Relaxed structures: Fm-3m Pt(100) on P-3m1 Ag2BaS2(10-11)

9 cells of Pt(100) on 2 of Ag2BaS2(10-11), with [011] along [2-1-1-3]; the film is strained by +4.1% and −2.5% in the plane and −0.7% along its normal. The learned potential PET-MAD placed the film on the substrate, for up to three pairs of terminations. DFT then relaxed up to 6 Å on each side of the interface, with the rest of the substrate held and the rest of the film rigid, and the same atoms of each slab alone.

The interface (Ag28Ba14Pt54S28), relaxed in r2SCAN+rVV10:
124
Lattice="2.1763 8.1296 0 -8.7052 0 0 0 0 48" pbc="T T F"
S -6.53 3.649 7.362
S -2.177 3.649 7.362
Ag -4.354 2.37 7.549
Ag -0.001 2.37 7.549
Ba -4.354 5.799 7.623
Ba -0.001 5.799 7.623
S -6.531 7.981 7.99
S -2.179 7.981 7.99
Ag -6.53 1.087 8.874
Ag -2.177 1.087 8.874
Ag -6.529 3.968 9.963
Ag -2.177 3.968 9.963
S -4.353 5.306 10.745
S -0.001 5.306 10.745
Ba -6.531 7.499 11.072
Ba -2.179 7.499 11.072
S -6.53 1.629 11.376
S -2.177 1.629 11.376
Ag -4.353 2.958 12.043
Ag 0 2.958 12.043
Ag -4.353 5.7 13.444
Ag 0 5.7 13.444
S -6.529 7.052 14.155
S -2.176 7.052 14.155
Ba -6.529 1.138 14.413
Ba -2.176 1.138 14.413
S -4.353 3.354 14.672
S 0 3.354 14.672
Ag -6.529 4.706 15.382
Ag -2.176 4.706 15.382
Ag -6.529 7.448 16.784
Ag -2.176 7.448 16.784
S -6.529 0.67 17.494
S -2.176 0.67 17.494
Ba -4.353 2.886 17.753
Ba 0 2.886 17.753
S -6.529 5.102 18.012
S -2.176 5.102 18.012
Ag -4.353 6.454 18.722
Ag 0 6.454 18.722
Ag -6.529 1.067 20.123
Ag -2.176 1.067 20.123
S -4.353 2.418 20.834
S 0 2.418 20.834
Ba -6.529 4.634 21.093
Ba -2.176 4.634 21.093
S -4.353 6.85 21.351
S 0 6.85 21.351
Ag -4.353 0.072 22.062
Ag 0 0.072 22.062
Ag -4.353 2.814 23.463
Ag 0 2.814 23.463
S -2.175 4.115 24.118
S -6.531 4.125 24.182
Ba -4.344 6.372 24.414
Ba -0.009 6.378 24.452
S -4.348 0.445 24.827
S -0.013 0.448 24.84
Ag -6.532 1.68 24.954
Ag -2.184 1.716 25.378
Ag -2.124 4.328 26.644
Ag -6.518 4.665 26.745
S -4.399 5.873 27.305
S 0.028 5.736 27.397
S -2.323 2.137 28.218
Ba -2.144 7.846 28.152
Ba 2.129 7.989 28.217
Ag -0.459 3.843 28.985
Ag -3.452 4.539 29.095
S -6.477 2.217 29.568
Pt -2.404 2.476 30.624
Pt -5.585 0.639 30.947
Pt 0.356 1.876 30.894
Pt -5.156 3.526 30.949
Pt -1.626 5.448 31.017
Pt -4.356 6.283 31.012
Pt -0.812 7.996 31.031
Pt 1.033 4.662 31.089
Pt 1.791 7.233 31.119
Pt -3.364 4.399 32.806
Pt -1.311 0.972 32.862
Pt -3.968 1.773 32.875
Pt -0.744 3.596 32.87
Pt -7.403 0.026 32.956
Pt -6.714 2.688 33.002
Pt -5.948 5.37 33.009
Pt 0.056 6.299 33.012
Pt -2.613 7.185 32.95
Pt -5.689 0.87 34.872
Pt 0.318 1.796 34.892
Pt -2.34 2.672 34.866
Pt -4.986 3.571 34.879
Pt 0.999 4.507 34.886
Pt -1.679 5.38 34.868
Pt -4.276 6.292 34.888
Pt 1.786 7.218 34.887
Pt -0.862 8.101 34.853
Pt -1.37 0.869 36.8
Pt -4.03 1.772 36.8
Pt -6.69 2.676 36.8
Pt -0.645 3.579 36.8
Pt -3.305 4.482 36.8
Pt -5.965 5.386 36.8
Pt 0.08 6.289 36.8
Pt -2.579 7.192 36.8
Pt -5.239 8.095 36.8
Pt -5.721 0.87 38.745
Pt 0.325 1.773 38.745
Pt -2.335 2.677 38.745
Pt -4.995 3.58 38.745
Pt 1.05 4.483 38.745
Pt -1.61 5.387 38.745
Pt -4.27 6.29 38.745
Pt 1.776 7.193 38.745
Pt -0.884 8.096 38.745
Pt -1.367 0.873 40.643
Pt -4.027 1.776 40.643
Pt -6.687 2.679 40.643
Pt -0.641 3.583 40.643
Pt -3.301 4.486 40.643
Pt -5.961 5.389 40.643
Pt 0.084 6.292 40.643
Pt -2.576 7.196 40.643
Pt -5.236 8.099 40.643

The strained slab of Fm-3m Pt(100) alone (Pt54), relaxed in r2SCAN+rVV10:
54
Lattice="2.1763 8.1296 0 -8.7052 0 0 0 0 23.04" pbc="T T F"
Pt -5.728 0.871 6.737
Pt 0.318 1.774 6.736
Pt -2.342 2.677 6.736
Pt -5.002 3.58 6.736
Pt 1.044 4.484 6.737
Pt -1.616 5.387 6.736
Pt -4.277 6.29 6.737
Pt 1.769 7.193 6.737
Pt -0.891 8.096 6.736
Pt -1.373 0.868 8.635
Pt -4.033 1.771 8.636
Pt -6.693 2.674 8.636
Pt -0.647 3.578 8.636
Pt -3.307 4.481 8.636
Pt -5.967 5.384 8.636
Pt 0.078 6.288 8.636
Pt -2.582 7.191 8.636
Pt -5.242 8.094 8.636
Pt -5.724 0.863 10.563
Pt 0.321 1.767 10.562
Pt -2.338 2.67 10.562
Pt -4.998 3.573 10.563
Pt 1.047 4.476 10.563
Pt -1.612 5.38 10.562
Pt -4.272 6.283 10.563
Pt 1.773 7.186 10.563
Pt -0.887 8.089 10.563
Pt -1.369 0.86 12.491
Pt -4.029 1.763 12.491
Pt -6.689 2.666 12.491
Pt -0.644 3.569 12.491
Pt -3.304 4.473 12.491
Pt -5.964 5.376 12.491
Pt 0.081 6.279 12.491
Pt -2.579 7.183 12.491
Pt -5.238 8.086 12.491
Pt -5.72 0.86 14.436
Pt 0.326 1.764 14.436
Pt -2.334 2.667 14.436
Pt -4.994 3.57 14.436
Pt 1.051 4.474 14.436
Pt -1.609 5.377 14.436
Pt -4.269 6.28 14.436
Pt 1.777 7.183 14.436
Pt -0.883 8.087 14.436
Pt -1.366 0.863 16.334
Pt -4.026 1.766 16.334
Pt -6.686 2.67 16.334
Pt -0.64 3.573 16.334
Pt -3.3 4.476 16.334
Pt -5.96 5.379 16.334
Pt 0.085 6.283 16.334
Pt -2.575 7.186 16.334
Pt -5.235 8.089 16.334
